Relaxed structures from a DFT study of Sc in place of Ga paired with O in place of N at the 180° domain wall on (21-30) in wurtzite GaN

They can include metastable forms and reference structures, such as a clean host or a free molecule. Learned potentials proposed many of the starting structures, and made any amorphous part.

The defect with the wall at one place (Ga107N107OSc, charge +1), relaxed in r2SCAN+rVV10:
216
Lattice="10.3488 0 0 0 8.4054 0 -0.0001 2.9988 28.1843" pbc="T T T"
N 2.782 0.242 0.392
N 7.956 0.243 0.392
Ga 4.756 0.258 0.396
Ga 9.931 0.258 0.397
N 0.194 2.028 0.743
Ga 2.17 2.011 0.742
N 5.368 2.028 0.742
Ga 7.343 2.011 0.741
N 2.777 5.655 1.443
Ga 4.756 5.659 1.449
N 7.952 5.655 1.443
Ga 9.931 5.659 1.449
Ga 2.148 7.44 1.743
Ga 7.322 7.44 1.743
N 0.21 7.449 1.758
N 5.384 7.449 1.759
Ga 4.734 2.647 2.443
Ga 9.908 2.647 2.442
N 2.793 2.649 2.455
N 7.967 2.649 2.454
N 0.206 4.438 2.802
Ga 2.149 4.444 2.788
N 5.38 4.439 2.803
Ga 7.323 4.444 2.788
N 2.788 8.05 3.487
N 7.962 8.05 3.487
Ga 4.734 8.053 3.487
Ga 9.909 8.052 3.486
N 0.202 1.444 3.834
Ga 2.15 1.441 3.83
N 5.376 1.445 3.836
Ga 7.323 1.441 3.829
N 2.788 5.043 4.532
Ga 4.735 5.044 4.527
N 7.963 5.043 4.531
Ga 9.909 5.043 4.526
N 0.202 6.843 4.869
Ga 2.151 6.845 4.861
N 5.376 6.845 4.871
Ga 7.325 6.845 4.86
N 2.789 2.044 5.57
Ga 4.737 2.044 5.559
N 7.963 2.044 5.568
Ga 9.911 2.043 5.554
N 0.201 3.841 5.917
Ga 2.15 3.843 5.907
N 5.375 3.843 5.918
Ga 7.323 3.843 5.905
N 2.788 7.445 6.604
Ga 4.736 7.445 6.595
N 7.962 7.446 6.604
Ga 9.91 7.442 6.59
N 0.203 0.836 6.944
Ga 2.152 0.839 6.941
Ga 7.321 0.839 6.936
N 5.374 0.84 6.952
Ga 4.736 4.443 7.641
Ga 9.911 4.441 7.638
N 2.786 4.443 7.653
N 7.962 4.442 7.65
N 0.2 6.243 7.987
Ga 2.148 6.245 7.974
N 5.374 6.246 7.991
Ga 7.319 6.242 7.97
Ga 9.91 1.443 8.649
N 2.784 1.438 8.687
Ga 4.731 1.445 8.669
N 7.963 1.438 8.683
N 0.198 3.233 9.035
Ga 2.147 3.236 9.02
N 5.371 3.24 9.036
Ga 7.315 3.236 9.014
Ga 4.735 6.845 9.716
Ga 9.904 6.838 9.703
N 2.792 6.854 9.718
N 7.964 6.851 9.718
Ga 7.305 8.639 10.041
N 0.205 8.634 10.056
Ga 2.154 8.645 10.07
N 5.374 8.644 10.066
N 2.789 3.838 10.77
Ga 4.729 3.847 10.765
N 7.97 3.837 10.76
Ga 9.906 3.84 10.758
Ga 7.334 5.625 11.049
N 0.193 5.625 11.062
Ga 2.185 5.634 11.056
N 5.358 5.634 11.08
Ga 9.873 9.333 11.672
N 2.78 9.26 11.79
Ga 4.757 9.288 11.767
N 7.942 9.271 11.776
Ga 2.174 2.627 12.135
N 5.361 2.65 12.137
Ga 7.325 2.653 12.126
N 0.185 2.632 12.155
Ga 0.266 6.178 12.88
Ga 5.425 6.242 12.915
N 7.418 6.236 12.902
N 2.218 6.263 12.917
O 9.948 7.975 13.121
Ga 7.865 8.028 13.219
Ga 2.891 8.016 13.275
N 4.871 8.037 13.262
Ga 0.261 3.295 13.995
N 2.234 3.263 13.972
Ga 5.423 3.264 13.983
N 7.404 3.268 13.963
Ga 2.862 5.05 14.29
Ga 8.03 5.049 14.291
N 4.799 5.055 14.289
N 9.974 5.093 14.297
Sc 0.218 8.647 14.958
N 2.272 8.653 14.978
Ga 5.463 8.656 14.996
N 7.455 8.655 14.975
N 4.825 2.044 15.338
Ga 2.879 2.056 15.338
Ga 8.02 2.089 15.345
N 9.954 2.141 15.359
Ga 5.449 5.648 16.039
N 7.394 5.64 16.023
N 2.23 5.651 16.026
Ga 0.286 5.635 16.073
Ga 2.881 7.448 16.391
Ga 8.024 7.425 16.412
N 9.963 7.4 16.445
N 4.832 7.454 16.375
N 2.229 2.644 17.068
Ga 5.448 2.649 17.091
N 7.392 2.646 17.079
Ga 0.282 2.661 17.11
Ga 2.864 4.448 17.427
Ga 8.034 4.447 17.43
N 9.984 4.447 17.439
N 4.811 4.45 17.414
N 2.228 8.048 18.11
Ga 5.448 8.052 18.128
N 7.394 8.052 18.117
Ga 0.278 8.041 18.155
N 9.987 9.846 18.463
Ga 2.862 9.851 18.469
N 4.809 9.851 18.459
Ga 8.037 9.851 18.471
N 2.224 5.048 19.15
Ga 5.449 5.049 19.16
N 7.398 5.05 19.15
Ga 0.275 5.053 19.177
Ga 2.863 6.847 19.51
N 4.81 6.848 19.498
Ga 8.036 6.848 19.514
N 9.984 6.847 19.524
Ga 0.275 10.451 20.209
N 2.223 10.451 20.192
Ga 5.449 10.451 20.202
N 7.398 10.451 20.192
Ga 2.862 3.846 20.544
N 4.811 3.847 20.534
Ga 8.036 3.846 20.545
N 9.984 3.845 20.542
N 2.224 7.449 21.233
Ga 5.448 7.449 21.241
N 7.396 7.45 21.234
Ga 0.276 7.45 21.256
Ga 2.862 9.25 21.586
N 4.81 9.25 21.578
Ga 8.036 9.25 21.587
N 9.984 9.25 21.584
Ga 0.274 4.445 22.281
N 2.223 4.447 22.268
Ga 5.449 4.446 22.275
N 7.397 4.447 22.269
Ga 2.863 6.246 22.623
N 4.81 6.246 22.616
Ga 8.036 6.246 22.624
N 9.984 6.244 22.625
N 2.223 9.85 23.312
Ga 5.448 9.85 23.319
N 7.397 9.85 23.313
Ga 0.274 9.85 23.323
Ga 2.865 3.245 23.655
N 4.811 3.246 23.653
Ga 8.038 3.245 23.655
N 9.985 3.246 23.657
N 2.224 6.845 24.349
N 7.398 6.845 24.35
Ga 0.276 6.848 24.357
Ga 5.45 6.848 24.351
Ga 2.866 8.642 24.694
N 4.812 8.646 24.697
Ga 8.04 8.643 24.695
N 9.986 8.645 24.699
Ga 0.277 3.845 25.396
Ga 5.451 3.845 25.393
N 2.22 3.85 25.383
N 7.394 3.851 25.383
Ga 2.867 5.642 25.739
N 4.808 5.641 25.73
Ga 8.041 5.642 25.739
N 9.982 5.64 25.734
N 2.217 9.246 26.426
N 7.391 9.246 26.427
Ga 0.278 9.254 26.44
Ga 5.453 9.254 26.438
Ga 2.845 11.035 26.733
N 4.824 11.04 26.742
Ga 8.019 11.035 26.733
N 9.998 11.039 26.744
Ga 0.258 6.278 27.442
N 2.233 6.261 27.444
Ga 5.431 6.278 27.44
N 7.407 6.261 27.443
Ga 2.845 8.031 27.785
N 4.819 8.047 27.793
Ga 8.019 8.031 27.785
N 9.994 8.047 27.794

The defect with the wall at one place (Ga107N107OSc, charge +1), relaxed in r2SCAN+rVV10:
216
Lattice="10.3488 0 0 0 8.4054 0 -0.0001 2.9988 28.1843" pbc="T T T"
N 2.783 0.243 0.392
N 7.957 0.244 0.393
Ga 4.757 0.259 0.397
Ga 9.931 0.259 0.396
N 0.195 2.028 0.742
Ga 2.171 2.012 0.742
N 5.369 2.029 0.743
Ga 7.344 2.012 0.742
N 2.779 5.656 1.442
Ga 4.758 5.66 1.449
N 7.953 5.657 1.443
Ga 9.932 5.66 1.448
Ga 2.15 7.441 1.743
Ga 7.323 7.441 1.744
N 0.211 7.449 1.757
N 5.385 7.45 1.759
Ga 4.736 2.648 2.444
Ga 9.91 2.648 2.441
N 2.795 2.65 2.455
N 7.969 2.65 2.455
N 0.209 4.439 2.8
Ga 2.151 4.445 2.787
N 5.383 4.44 2.802
Ga 7.325 4.445 2.788
N 2.791 8.05 3.487
Ga 4.737 8.053 3.488
N 7.965 8.05 3.488
Ga 9.911 8.053 3.484
N 0.205 1.445 3.832
Ga 2.153 1.442 3.83
N 5.379 1.446 3.837
Ga 7.326 1.442 3.83
N 2.792 5.045 4.53
Ga 4.738 5.046 4.527
N 7.966 5.045 4.531
Ga 9.913 5.045 4.523
N 0.206 6.844 4.867
Ga 2.155 6.846 4.861
N 5.379 6.846 4.874
Ga 7.328 6.846 4.862
N 2.793 2.045 5.569
Ga 4.741 2.045 5.561
N 7.967 2.045 5.569
Ga 9.915 2.044 5.551
N 0.206 3.842 5.911
Ga 2.154 3.844 5.904
N 5.38 3.844 5.917
Ga 7.327 3.845 5.904
N 2.793 7.447 6.606
Ga 4.741 7.447 6.598
N 7.967 7.447 6.606
Ga 9.915 7.445 6.587
N 0.208 0.838 6.94
Ga 2.157 0.841 6.94
Ga 7.326 0.841 6.94
N 5.379 0.842 6.956
N 2.793 4.444 7.647
Ga 4.741 4.444 7.638
N 7.967 4.444 7.648
Ga 9.915 4.442 7.63
N 0.207 6.242 7.98
Ga 2.156 6.244 7.976
N 5.379 6.245 7.994
Ga 7.326 6.244 7.976
Ga 9.914 1.444 8.647
N 2.794 1.443 8.687
Ga 4.743 1.445 8.678
N 7.966 1.442 8.687
N 0.206 3.237 9.025
Ga 2.155 3.243 9.017
N 5.379 3.246 9.035
Ga 7.324 3.244 9.017
N 2.793 6.844 9.723
Ga 4.741 6.847 9.714
N 7.964 6.844 9.723
Ga 9.908 6.842 9.687
N 0.21 8.639 10.043
Ga 2.16 8.64 10.049
Ga 7.316 8.641 10.049
N 5.374 8.647 10.079
Ga 9.912 3.832 10.743
N 2.796 3.847 10.763
Ga 4.74 3.842 10.763
N 7.972 3.85 10.763
N 0.219 5.629 11.074
Ga 2.163 5.642 11.098
N 5.377 5.642 11.116
Ga 7.315 5.643 11.098
Ga 9.887 9.309 11.691
N 2.789 9.249 11.804
N 7.978 9.249 11.803
Ga 4.746 9.26 11.809
N 0.192 2.631 12.137
Ga 2.179 2.643 12.118
N 5.363 2.637 12.129
Ga 7.339 2.644 12.117
Ga 9.911 6.195 12.747
N 2.763 6.259 12.828
Ga 4.764 6.269 12.826
N 7.968 6.273 12.812
O 0.202 8.004 13.002
Ga 2.289 8.042 13.181
Ga 7.335 8.036 13.156
N 5.369 8.051 13.185
N 2.234 3.25 13.96
Ga 0.265 3.305 13.978
Ga 5.423 3.263 13.971
N 7.4 3.266 13.956
Ga 2.846 5.016 14.332
N 4.815 5.035 14.316
Ga 8.013 5.032 14.326
N 10.006 5.088 14.309
Sc 0.092 8.642 14.967
N 2.201 8.649 14.982
Ga 5.46 8.664 15.034
N 7.499 8.656 14.999
Ga 2.858 2.037 15.327
N 4.807 2.04 15.331
Ga 8.018 2.092 15.344
N 9.953 2.163 15.356
N 2.22 5.649 16.034
Ga 5.441 5.648 16.035
N 7.383 5.644 16.032
Ga 0.28 5.63 16.07
Ga 8.017 7.425 16.424
Ga 2.854 7.451 16.375
N 4.808 7.453 16.372
N 9.954 7.383 16.47
N 2.226 2.642 17.061
N 7.382 2.649 17.078
Ga 0.279 2.662 17.108
Ga 5.437 2.651 17.088
Ga 2.861 4.443 17.433
Ga 8.031 4.445 17.438
N 9.979 4.445 17.443
N 4.805 4.452 17.417
N 2.222 8.047 18.106
Ga 5.436 8.052 18.131
N 7.381 8.051 18.126
Ga 0.275 8.04 18.164
Ga 2.855 9.85 18.466
N 9.98 9.846 18.461
N 4.802 9.852 18.457
Ga 8.028 9.851 18.469
N 2.217 5.047 19.151
Ga 5.444 5.048 19.162
Ga 0.268 5.053 19.179
N 7.392 5.051 19.154
Ga 2.857 6.846 19.508
N 4.803 6.847 19.5
Ga 8.03 6.849 19.519
N 9.978 6.847 19.531
N 2.216 10.45 20.189
Ga 0.268 10.451 20.208
Ga 5.444 10.451 20.201
N 7.393 10.451 20.193
Ga 2.857 3.845 20.545
N 4.805 3.846 20.535
Ga 8.031 3.846 20.548
N 9.979 3.844 20.544
N 2.22 7.449 21.232
Ga 5.443 7.449 21.242
N 7.39 7.45 21.238
Ga 0.271 7.45 21.26
Ga 2.857 9.25 21.584
N 4.806 9.25 21.577
Ga 8.031 9.25 21.588
N 9.98 9.251 21.584
Ga 0.27 4.445 22.282
N 2.219 4.446 22.269
Ga 5.444 4.446 22.276
N 7.393 4.447 22.271
Ga 2.859 6.246 22.623
N 4.806 6.245 22.617
Ga 8.032 6.246 22.627
N 9.98 6.243 22.628
N 2.22 9.85 23.312
Ga 5.444 9.85 23.318
Ga 0.27 9.851 23.323
N 7.394 9.851 23.314
Ga 2.861 3.245 23.655
N 4.808 3.246 23.654
Ga 8.035 3.245 23.657
N 9.982 3.246 23.659
N 2.221 6.845 24.349
Ga 0.274 6.848 24.358
Ga 5.448 6.848 24.352
N 7.395 6.845 24.352
Ga 2.863 8.643 24.694
N 4.809 8.646 24.697
Ga 8.037 8.643 24.695
N 9.984 8.646 24.7
Ga 0.275 3.845 25.397
Ga 5.449 3.845 25.394
N 2.218 3.851 25.384
N 7.392 3.851 25.384
Ga 2.865 5.642 25.739
N 4.806 5.641 25.731
Ga 8.039 5.642 25.741
N 9.98 5.64 25.735
N 2.216 9.246 26.426
N 7.39 9.247 26.427
Ga 0.277 9.255 26.439
Ga 5.451 9.255 26.438
Ga 2.844 11.036 26.733
N 4.823 11.039 26.743
Ga 8.018 11.036 26.734
N 9.997 11.039 26.744
Ga 0.257 6.279 27.442
N 2.233 6.262 27.443
Ga 5.431 6.278 27.441
N 7.406 6.262 27.445
Ga 2.845 8.032 27.785
N 4.819 8.047 27.793
Ga 8.019 8.032 27.786
N 9.993 8.047 27.793

The defect with the wall at one place (Ga107N107OSc, charge +1), relaxed in r2SCAN+rVV10:
216
Lattice="10.3488 0 0 0 8.4054 0 -0.0001 2.9988 28.1843" pbc="T T T"
N 2.785 0.243 0.395
N 7.959 0.244 0.395
Ga 4.76 0.259 0.399
Ga 9.934 0.259 0.399
N 0.198 2.028 0.744
Ga 2.174 2.012 0.743
N 5.371 2.029 0.744
Ga 7.347 2.012 0.744
N 2.781 5.656 1.444
N 7.956 5.657 1.445
Ga 4.761 5.66 1.451
Ga 9.935 5.66 1.45
Ga 2.152 7.441 1.746
Ga 7.326 7.441 1.746
N 0.214 7.449 1.76
N 5.388 7.45 1.762
Ga 4.738 2.649 2.445
Ga 9.912 2.648 2.443
N 2.797 2.65 2.456
N 7.971 2.65 2.456
N 0.211 4.439 2.803
Ga 2.154 4.445 2.789
N 5.385 4.44 2.805
Ga 7.327 4.446 2.79
N 2.793 8.051 3.49
Ga 4.739 8.054 3.49
N 7.967 8.051 3.49
Ga 9.913 8.053 3.487
N 0.207 1.446 3.834
Ga 2.155 1.442 3.831
N 5.381 1.446 3.839
Ga 7.328 1.442 3.831
N 2.794 5.045 4.533
Ga 4.74 5.046 4.529
N 7.968 5.045 4.533
Ga 9.914 5.045 4.526
N 0.207 6.845 4.87
Ga 2.157 6.846 4.864
N 5.381 6.847 4.876
Ga 7.33 6.847 4.864
N 2.795 2.046 5.569
Ga 4.742 2.046 5.561
N 7.968 2.046 5.57
Ga 9.916 2.045 5.553
N 0.207 3.843 5.915
Ga 2.156 3.845 5.907
N 5.381 3.845 5.92
Ga 7.329 3.845 5.907
N 2.794 7.447 6.608
Ga 4.742 7.447 6.599
N 7.968 7.447 6.608
Ga 9.916 7.445 6.59
N 0.209 0.839 6.94
Ga 2.158 0.842 6.94
Ga 7.327 0.842 6.939
N 5.38 0.843 6.955
Ga 4.742 4.446 7.641
Ga 9.915 4.444 7.633
N 2.793 4.445 7.651
N 7.968 4.445 7.65
N 0.207 6.244 7.986
Ga 2.157 6.245 7.979
N 5.38 6.247 7.997
Ga 7.327 6.245 7.979
Ga 9.914 1.445 8.646
N 2.794 1.444 8.685
Ga 4.743 1.445 8.675
N 7.967 1.444 8.685
N 0.207 3.236 9.029
Ga 2.157 3.243 9.023
N 5.379 3.245 9.038
Ga 7.325 3.244 9.021
N 2.793 6.846 9.728
Ga 4.743 6.847 9.72
N 7.965 6.847 9.728
Ga 9.911 6.842 9.697
N 0.211 8.644 10.042
Ga 2.161 8.646 10.05
Ga 7.318 8.646 10.049
N 5.376 8.651 10.077
Ga 9.912 3.835 10.74
N 2.789 3.84 10.77
Ga 4.739 3.845 10.759
N 7.967 3.843 10.767
N 0.211 5.634 11.087
Ga 2.162 5.64 11.094
N 5.374 5.646 11.12
Ga 7.316 5.641 11.092
Ga 9.89 9.305 11.692
N 2.787 9.258 11.801
Ga 4.748 9.257 11.803
N 7.976 9.256 11.8
N 0.205 2.636 12.17
N 5.378 2.643 12.156
Ga 2.155 2.653 12.162
Ga 7.316 2.654 12.154
N 2.791 6.244 12.846
Ga 9.889 6.169 12.787
N 7.977 6.256 12.84
Ga 4.747 6.247 12.857
O 0.201 7.997 12.992
Ga 7.335 8.041 13.144
Ga 2.297 8.043 13.168
N 5.366 8.046 13.176
N 2.778 3.262 13.873
Ga 4.759 3.276 13.873
N 7.945 3.28 13.857
Ga 9.916 3.329 13.873
Ga 2.181 5.036 14.228
Ga 7.332 5.047 14.22
N 0.201 5.104 14.214
N 5.361 5.052 14.221
Sc 0.101 8.643 14.956
N 2.204 8.636 14.973
N 7.498 8.649 14.99
Ga 5.463 8.666 15.023
Ga 2.838 2.009 15.363
N 4.827 2.022 15.356
Ga 8.004 2.065 15.376
N 9.987 2.143 15.38
Ga 0.264 5.638 16.111
N 2.24 5.649 16.06
N 7.401 5.646 16.059
Ga 5.422 5.657 16.078
Ga 2.861 7.441 16.372
Ga 8.023 7.418 16.417
N 4.809 7.458 16.369
N 9.956 7.391 16.469
N 2.227 2.642 17.072
Ga 5.443 2.648 17.083
Ga 0.285 2.661 17.11
N 7.384 2.652 17.083
Ga 2.866 4.442 17.43
N 4.805 4.442 17.424
Ga 8.036 4.447 17.433
N 9.98 4.438 17.453
N 2.228 8.047 18.104
Ga 5.442 8.055 18.132
N 7.387 8.053 18.122
Ga 0.28 8.044 18.165
Ga 2.863 9.846 18.475
Ga 8.035 9.849 18.475
N 9.985 9.847 18.467
N 4.808 9.853 18.462
N 2.223 5.044 19.154
Ga 5.451 5.047 19.169
N 7.397 5.048 19.157
Ga 0.276 5.052 19.187
Ga 2.861 6.845 19.507
N 4.809 6.846 19.498
Ga 8.034 6.848 19.517
N 9.983 6.847 19.531
Ga 0.273 10.45 20.212
N 2.221 10.449 20.194
Ga 5.449 10.451 20.204
N 7.398 10.451 20.195
Ga 2.862 3.845 20.548
N 4.81 3.845 20.539
N 9.984 3.843 20.549
Ga 8.036 3.846 20.55
N 2.224 7.448 21.232
Ga 5.447 7.449 21.242
N 7.395 7.449 21.238
Ga 0.276 7.45 21.261
Ga 2.862 9.248 21.588
N 4.81 9.249 21.58
Ga 8.036 9.249 21.59
N 9.984 9.25 21.588
Ga 0.275 4.445 22.287
N 2.223 4.446 22.272
Ga 5.449 4.445 22.28
N 7.397 4.447 22.274
Ga 2.863 6.246 22.624
N 4.811 6.245 22.618
Ga 8.036 6.246 22.627
N 9.985 6.243 22.629
N 2.224 9.849 23.314
Ga 5.449 9.849 23.321
N 7.398 9.85 23.316
Ga 0.274 9.85 23.326
Ga 2.866 3.244 23.658
N 4.812 3.245 23.657
Ga 8.039 3.245 23.659
N 9.986 3.245 23.662
Ga 0.278 6.848 24.36
N 2.225 6.844 24.351
Ga 5.452 6.848 24.353
N 7.399 6.845 24.353
Ga 2.867 8.642 24.696
N 4.813 8.645 24.699
Ga 8.041 8.642 24.697
N 9.988 8.645 24.703
Ga 0.279 3.845 25.399
Ga 5.453 3.845 25.396
N 2.221 3.85 25.386
N 7.395 3.851 25.387
Ga 2.869 5.642 25.741
N 4.81 5.64 25.733
Ga 8.043 5.642 25.742
N 9.984 5.64 25.737
N 2.219 9.246 26.428
N 7.393 9.246 26.429
Ga 0.281 9.255 26.442
Ga 5.455 9.254 26.44
Ga 2.847 11.035 26.735
N 4.826 11.039 26.745
Ga 8.021 11.036 26.736
N 10 11.039 26.747
Ga 0.26 6.279 27.444
N 2.236 6.262 27.445
Ga 5.434 6.279 27.442
N 7.41 6.262 27.446
Ga 2.848 8.032 27.787
N 4.823 8.047 27.795
Ga 8.022 8.032 27.788
N 9.997 8.047 27.796

The defect with the wall at one place (Ga107N107OSc, charge +1), relaxed in r2SCAN+rVV10:
216
Lattice="10.3488 0 0 0 8.4054 0 -0.0001 2.9988 28.1843" pbc="T T T"
N 2.785 0.243 0.394
N 7.959 0.244 0.394
Ga 4.76 0.26 0.398
Ga 9.933 0.259 0.399
N 0.198 2.029 0.745
Ga 2.173 2.011 0.743
N 5.371 2.03 0.744
Ga 7.346 2.012 0.743
N 2.78 5.656 1.444
N 7.954 5.657 1.444
Ga 4.76 5.661 1.451
Ga 9.933 5.661 1.451
Ga 2.151 7.441 1.744
Ga 7.325 7.442 1.745
N 0.212 7.45 1.76
N 5.387 7.451 1.761
Ga 4.737 2.649 2.445
Ga 9.91 2.649 2.443
N 2.796 2.65 2.456
N 7.969 2.65 2.456
N 0.209 4.44 2.804
Ga 2.152 4.446 2.789
N 5.383 4.441 2.804
Ga 7.325 4.446 2.79
N 2.791 8.051 3.489
Ga 4.737 8.054 3.489
N 7.965 8.051 3.489
Ga 9.911 8.054 3.486
N 0.204 1.446 3.835
Ga 2.152 1.443 3.83
N 5.378 1.447 3.838
Ga 7.325 1.443 3.832
N 2.791 5.045 4.532
Ga 4.737 5.046 4.528
N 7.965 5.045 4.534
Ga 9.911 5.045 4.526
N 0.204 6.845 4.87
Ga 2.154 6.847 4.862
N 5.378 6.847 4.874
Ga 7.327 6.847 4.863
N 2.791 2.046 5.568
Ga 4.739 2.046 5.56
N 7.965 2.046 5.571
Ga 9.912 2.046 5.554
N 0.203 3.843 5.916
Ga 2.152 3.845 5.906
N 5.377 3.845 5.919
Ga 7.325 3.845 5.907
N 2.79 7.448 6.605
Ga 4.738 7.448 6.597
N 7.964 7.448 6.607
Ga 9.911 7.446 6.59
N 0.204 0.84 6.943
Ga 2.153 0.842 6.936
Ga 7.323 0.842 6.942
N 5.376 0.843 6.955
N 2.788 4.445 7.65
Ga 4.737 4.446 7.64
Ga 9.91 4.444 7.634
N 7.963 4.445 7.652
N 0.202 6.244 7.985
Ga 2.151 6.245 7.975
N 5.374 6.247 7.994
Ga 7.321 6.246 7.978
Ga 9.907 1.446 8.649
N 2.789 1.445 8.68
Ga 4.738 1.447 8.673
N 7.961 1.444 8.689
N 0.201 3.238 9.031
Ga 2.151 3.242 9.02
N 5.373 3.245 9.037
Ga 7.32 3.245 9.024
N 2.785 6.848 9.722
Ga 4.736 6.847 9.714
N 7.959 6.848 9.724
Ga 9.903 6.843 9.695
N 0.202 8.644 10.049
Ga 2.153 8.648 10.043
N 5.371 8.649 10.073
Ga 7.315 8.645 10.057
Ga 9.907 3.835 10.746
N 2.784 3.84 10.768
Ga 4.736 3.844 10.761
N 7.961 3.846 10.772
N 0.203 5.638 11.086
Ga 2.153 5.639 11.085
N 5.369 5.649 11.112
Ga 7.311 5.648 11.092
Ga 9.876 9.308 11.696
N 7.958 9.244 11.812
N 2.78 9.258 11.789
Ga 4.743 9.262 11.791
N 0.193 2.639 12.176
N 5.37 2.648 12.16
Ga 2.147 2.652 12.152
Ga 7.313 2.652 12.154
N 2.785 6.241 12.832
Ga 4.742 6.237 12.846
Ga 9.877 6.164 12.786
N 7.962 6.266 12.839
O 0.247 7.998 13.017
Ga 2.256 8.037 13.148
N 5.347 8.051 13.198
Ga 7.297 8.053 13.207
N 2.795 3.254 13.884
Ga 4.737 3.258 13.902
N 7.958 3.254 13.89
Ga 9.892 3.295 13.914
Ga 2.171 5.043 14.21
N 5.359 5.046 14.211
Ga 7.333 5.044 14.21
N 0.186 5.094 14.205
N 2.659 8.652 14.909
Ga 4.729 8.684 14.921
N 7.956 8.66 14.904
Sc 10.052 8.655 14.911
N 5.346 2.043 15.262
Ga 7.339 2.029 15.262
Ga 2.175 2.081 15.277
N 0.199 2.162 15.292
N 7.408 5.654 16.045
Ga 0.263 5.631 16.099
N 2.231 5.629 16.051
Ga 5.429 5.672 16.061
Ga 2.824 7.402 16.428
N 4.791 7.443 16.392
Ga 8.033 7.418 16.414
N 10.007 7.385 16.485
N 2.257 2.65 17.117
Ga 5.431 2.66 17.12
N 7.41 2.652 17.091
Ga 0.277 2.676 17.16
Ga 2.878 4.439 17.431
Ga 8.035 4.441 17.417
N 4.813 4.455 17.416
N 9.974 4.444 17.45
N 2.224 8.05 18.128
Ga 5.454 8.054 18.113
N 7.397 8.054 18.108
Ga 0.285 8.042 18.176
Ga 2.875 9.843 18.477
N 4.815 9.845 18.464
N 9.986 9.841 18.474
Ga 8.04 9.852 18.462
N 7.403 5.049 19.148
N 2.228 5.049 19.153
Ga 0.28 5.057 19.187
Ga 5.459 5.053 19.166
Ga 2.872 6.843 19.521
Ga 8.038 6.847 19.512
N 9.985 6.846 19.539
N 4.818 6.853 19.495
Ga 0.281 10.449 20.219
N 2.228 10.447 20.198
N 7.404 10.449 20.191
Ga 5.458 10.45 20.207
Ga 2.866 3.844 20.546
N 4.815 3.846 20.533
Ga 8.04 3.846 20.542
N 9.989 3.843 20.546
N 2.229 7.449 21.239
Ga 5.454 7.45 21.24
N 7.4 7.45 21.233
Ga 0.28 7.449 21.265
Ga 2.867 9.249 21.592
N 4.815 9.25 21.58
Ga 8.04 9.25 21.587
N 9.989 9.249 21.59
Ga 0.279 4.445 22.285
N 2.228 4.446 22.271
Ga 5.453 4.446 22.276
N 7.402 4.446 22.268
Ga 2.868 6.245 22.628
N 4.815 6.246 22.616
Ga 8.04 6.246 22.624
N 9.988 6.242 22.631
N 2.228 9.85 23.317
Ga 5.453 9.849 23.321
N 7.402 9.85 23.314
Ga 0.278 9.85 23.328
Ga 2.869 3.245 23.658
N 4.816 3.246 23.654
Ga 8.042 3.245 23.656
N 9.989 3.245 23.661
Ga 0.28 6.848 24.361
N 2.228 6.844 24.353
Ga 5.455 6.848 24.352
N 7.402 6.845 24.35
Ga 2.87 8.642 24.698
N 4.816 8.645 24.699
Ga 8.044 8.642 24.696
N 9.99 8.645 24.703
Ga 0.281 3.845 25.399
Ga 5.456 3.846 25.395
N 2.224 3.851 25.386
N 7.398 3.851 25.384
Ga 2.871 5.642 25.742
N 4.812 5.641 25.732
Ga 8.045 5.642 25.741
N 9.986 5.64 25.738
N 2.221 9.246 26.429
N 7.395 9.246 26.428
Ga 0.282 9.255 26.443
Ga 5.457 9.255 26.44
Ga 2.849 11.035 26.735
N 4.828 11.04 26.744
Ga 8.023 11.036 26.734
N 10.002 11.039 26.746
Ga 0.261 6.279 27.445
N 2.237 6.261 27.446
Ga 5.436 6.279 27.442
N 7.411 6.262 27.445
Ga 2.849 8.031 27.788
N 4.824 8.048 27.795
Ga 8.023 8.032 27.787
N 9.997 8.047 27.797
